Relaxed surfaces of SrMg2N2 (P-3m1)

Miller indices refer to the conventional cell with roughly a = 3.6 Å, c = 6.4 Å. A slab's termination, or an adsorbate's site, needn't be the most stable one. Unless it was free, the lattice is the bulk crystal's, which may come from another functional.

A (10-11) slab (12 Mg, 12 N and 6 Sr atoms), relaxed in r2SCAN:
30
Lattice="3.6115 0 0 1.8058 7.0747 0 0 0 31.0954" pbc="T T F"
Mg 1.806 1.699 7.917
N 3.612 0.76 8.4
Sr 3.612 5.615 8.359
N 1.806 3.664 8.806
Mg 3.612 2.73 9.484
Mg 3.612 0.239 10.478
N 3.612 6.362 11.158
Sr 1.806 4.355 11.362
N 3.612 2.239 11.532
Mg 1.806 1.285 12.168
Mg 3.612 5.958 13.318
N 1.806 4.993 13.995
Sr 3.612 2.918 14.138
N 1.806 0.862 14.294
Mg 1.806 6.979 14.986
Mg 1.806 4.566 16.11
N 3.612 3.608 16.801
Sr 1.806 1.553 16.958
N 1.806 6.552 17.1
Mg 3.612 5.587 17.777
Mg 3.612 3.185 18.927
N 1.806 2.231 19.564
Sr 3.612 0.115 19.734
N 3.612 5.183 19.937
Mg 1.806 4.231 20.618
Mg 1.806 1.74 21.612
N 3.612 0.806 22.289
N 1.806 3.71 22.695
Sr 3.612 5.93 22.737
Mg 3.612 2.771 23.179

A (10-12) slab (24 Mg, 24 N and 12 Sr atoms), relaxed in r2SCAN:
60
Lattice="7.2231 0 0 0 8.9106 0 0 0 28.7645" pbc="T T F"
Sr 0 0.614 7.705
Mg 3.612 2.982 8.119
Mg 0 3.489 8.124
N 1.678 2.26 8.317
N 5.545 2.26 8.317
N 3.612 4.675 9.607
N 0 4.827 9.673
Sr 1.852 6.677 9.823
Sr 5.371 6.677 9.823
Mg 1.913 0.929 10.022
Mg 5.31 0.929 10.022
Mg 1.811 3.625 9.955
Mg 5.412 3.625 9.955
N 0 8.739 10.215
N 3.612 8.703 10.481
N 1.814 2.484 11.708
N 5.409 2.484 11.708
Mg 0 1.411 11.925
Mg 3.612 1.367 12.038
Sr 3.612 4.534 12.238
Sr 0 4.581 12.244
Mg 0 7.657 12.215
Mg 3.612 7.629 12.291
N 1.794 6.521 12.641
N 5.429 6.521 12.641
N 0 0.298 13.795
N 3.612 0.292 13.879
Mg 1.792 8.091 14.168
Mg 5.431 8.091 14.168
Sr 1.784 2.324 14.382
Sr 5.439 2.324 14.382
Mg 1.792 5.466 14.597
Mg 5.431 5.466 14.597
N 3.612 4.356 14.885
N 0 4.349 14.969
N 1.794 7.037 16.124
N 5.429 7.037 16.124
Sr 0 0.066 16.521
Sr 3.612 0.113 16.526
Mg 0 5.901 16.549
Mg 3.612 5.929 16.474
Mg 3.612 3.281 16.727
Mg 0 3.236 16.84
N 1.814 2.163 17.056
N 5.409 2.163 17.056
N 3.612 4.855 18.283
N 0 4.819 18.549
Mg 1.913 3.718 18.742
Mg 5.31 3.718 18.742
Mg 1.811 1.022 18.81
Mg 5.412 1.022 18.81
Sr 1.852 6.881 18.942
Sr 5.371 6.881 18.942
N 0 8.731 19.091
N 3.612 8.883 19.157
N 1.678 2.388 20.447
N 5.545 2.388 20.447
Mg 0 1.158 20.641
Mg 3.612 1.665 20.646
Sr 0 4.033 21.06

A (20-21) slab (28 Mg, 28 N and 14 Sr atoms), relaxed in r2SCAN:
70
Lattice="7.2231 0 0 1.8058 13.0713 0 0 0 26.0289" pbc="T T F"
Sr 1.81 12.171 7.283
Mg 3.577 8.824 7.973
Mg 7.259 8.829 7.973
N 3.474 10.863 8.374
N 7.362 10.867 8.378
N 5.419 8.085 8.58
N 1.806 7.985 8.699
Mg 5.417 10.39 9.003
Sr 3.609 5.97 9.106
Sr 7.224 5.979 9.103
Mg 1.808 10.13 9.362
Mg 1.832 2.201 9.484
Mg 5.392 2.198 9.46
N 7.221 1.329 10.042
N 1.805 4.241 10.004
N 5.418 4.238 9.976
N 3.616 1.397 10.182
Sr 3.64 12.358 10.549
Sr 7.195 12.355 10.542
Mg 5.417 8.17 10.708
Mg 7.211 3.483 10.827
Mg 3.625 3.489 10.863
Mg 1.807 8.022 10.851
N 5.419 10.356 11.242
N 1.805 10.284 11.387
N 3.626 7.365 11.674
N 7.209 7.367 11.674
Mg 7.211 9.528 12.15
Mg 3.625 9.531 12.152
Mg 7.218 1.249 12.298
Mg 3.617 1.283 12.307
Sr 5.42 5.516 12.338
Sr 1.801 5.422 12.377
N 7.224 3.414 12.928
N 3.61 3.444 12.967
N 1.807 0.472 13.062
N 5.416 0.502 13.1
Mg 1.801 2.633 13.721
Mg 5.422 2.667 13.731
Sr 1.803 11.472 13.691
Sr 5.422 11.565 13.652
Mg 3.598 7.457 13.877
Mg 7.236 7.46 13.879
N 3.597 9.622 14.355
N 7.237 9.621 14.355
N 5.418 6.704 14.642
N 1.805 6.632 14.787
Mg 1.792 0.427 15.166
Mg 5.43 0.434 15.202
Mg 5.416 8.966 15.178
Mg 1.806 8.818 15.321
Sr 3.583 4.63 15.48
Sr 7.251 4.632 15.487
N 1.801 2.519 15.846
N 5.42 2.587 15.987
N 5.418 12.747 16.025
N 1.805 12.749 16.053
Mg 3.585 1.715 16.545
Mg 7.249 1.719 16.569
Mg 5.415 6.857 16.667
Sr 3.614 11.018 16.923
Sr 7.222 11.009 16.926
Mg 1.806 6.597 17.025
N 5.417 9.003 17.329
N 1.804 8.902 17.449
N 3.749 6.124 17.655
N 7.084 6.12 17.651
Mg 3.646 8.163 18.055
Mg 7.187 8.159 18.055
Sr 5.413 4.817 18.746
